Relaxed structures from a DFT study of a free-standing 0.39 nm thick (100) film of Ir (Fm-3m); 2 atomic layers

They can include metastable forms, forms that only their symmetry keeps from distorting, and reference structures, such as a clean host or a free molecule. Many lattices were held, and may come from another functional.

A film (2 Ir atoms), relaxed in PBEsol:
2
Lattice="2.724 0 0 0 2.724 0 0 0 16.9" pbc="T T F"
Ir 1.362 1.362 7.591
Ir 0 0 9.309

A film (2 Ir atoms), relaxed in r2SCAN:
2
Lattice="2.724 0 0 0 2.724 0 0 0 16.9" pbc="T T F"
Ir 1.362 1.362 7.584
Ir 0 0 9.316

A film (2 Ir atoms, net moment 0.9 μB), relaxed in r2SCAN:
2
Lattice="2.724 0 0 0 2.724 0 0 0 16.9" pbc="T T F"
Ir 1.362 1.362 7.581
Ir 0 0 9.319
